Relaxed crystal structures

Au2InBi2 (P63/mmc), relaxed in r2SCAN+rVV10:
{"group": "P6_3/mmc", "cell": {"a": 4.715, "c": 13.408}, "sites": [["Au", "4f", "1/3", "2/3", 0.1486], ["In", "2b", 0, 0, 0.25], ["Bi", "4f", "1/3", "2/3", 0.5771]]}

La2Au2In (P4/mbm), relaxed in r2SCAN+rVV10:
{"group": "P4/mbm", "cell": {"a": 8.127, "c": 3.98}, "sites": [["La", "4h", 0.1749, 0.6749, 0.5], ["Au", "4g", 0.3737, 0.8737, 0], ["In", "2a", 0, 0, 0]]}

La2Pt2In (P4/mbm), relaxed in r2SCAN+rVV10:
{"group": "P4/mbm", "cell": {"a": 7.907, "c": 3.903}, "sites": [["La", "4h", 0.1735, 0.6735, 0.5], ["Pt", "4g", 0.3696, 0.8696, 0], ["In", "2a", 0, 0, 0]]}

Sr2Pt2In (C2/c), relaxed in r2SCAN+rVV10:
{"group": "C2/c", "cell": {"a": 10.289, "b": 5.978, "c": 8.277, "beta": 103.29}, "sites": [["Sr", "8f", 0.3523, 0.1428, 0.3532], ["Pt", "8f", 0.1373, 0.1379, 0.0019], ["In", "4e", 0, 0.135, 0.25]]}

Cs2Pt2In (Immm), relaxed in r2SCAN+rVV10:
{"group": "Immm", "cell": {"a": 4.385, "b": 5.734, "c": 11.973}, "sites": [["Cs", "4j", 0.5, 0, 0.297], ["Pt", "4h", 0, 0.2274, 0.5], ["In", "2a", 0, 0, 0]]}

Cs2Pt2In (R-3m), relaxed in r2SCAN+rVV10:
{"group": "R-3m", "cell": {"a": 4.674, "c": 33.653}, "sites": [["Cs", "6c", 0, 0, 0.4217], ["Pt", "6c", 0, 0, 0.3243], ["In", "3a", 0, 0, 0]]}

Rb2Pt2In (Immm), relaxed in r2SCAN+rVV10:
{"group": "Immm", "cell": {"a": 4.368, "b": 5.689, "c": 11.183}, "sites": [["Rb", "4j", 0.5, 0, 0.2921], ["Pt", "4h", 0, 0.2275, 0.5], ["In", "2a", 0, 0, 0]]}

Cs2InO2 (Ibam), relaxed in r2SCAN+rVV10:
{"group": "Ibam", "cell": {"a": 7.021, "b": 11.298, "c": 6.391}, "sites": [["Cs", "8j", 0.1121, 0.3408, 0], ["O", "8j", 0.1754, 0.0852, 0], ["In", "4a", 0, 0, 0.25]]}

Sr2Pd2In (C2/c), relaxed in r2SCAN+rVV10:
{"group": "C2/c", "cell": {"a": 10.398, "b": 6.01, "c": 8.316, "beta": 103.78}, "sites": [["Sr", "8f", 0.3519, 0.1412, 0.3529], ["Pd", "8f", 0.1338, 0.1364, 0.0028], ["In", "4e", 0, 0.1352, 0.25]]}

Cs2Pt2In (Ibam), relaxed in r2SCAN+rVV10:
{"group": "Ibam", "cell": {"a": 7.262, "b": 13.394, "c": 7.188}, "sites": [["Cs", "8j", 0.1452, 0.3498, 0], ["Pt", "8j", 0.1829, 0.1024, 0], ["In", "4a", 0, 0, 0.25]]}

Cs2Pt2In (P-3m1), relaxed in r2SCAN+rVV10:
{"group": "P-3m1", "cell": {"a": 4.679, "c": 11.252}, "sites": [["Cs", "2d", "1/3", "2/3", 0.2633], ["Pt", "2d", "1/3", "2/3", 0.9735], ["In", "1a", 0, 0, 0]]}

Cs2Pt2In (C2/m), relaxed in r2SCAN+rVV10:
{"group": "C2/m", "cell": {"a": 4.725, "b": 7.982, "c": 23.828, "beta": 99.86}, "sites": [["Cs", "4i", 0.414, 0, 0.1874], ["Cs", "4i", 0.1587, 0, 0.3997], ["Pt", "8j", 0.3114, 0.3325, 0.0708], ["In", "4i", 0.2854, 0, 0.0407]]}
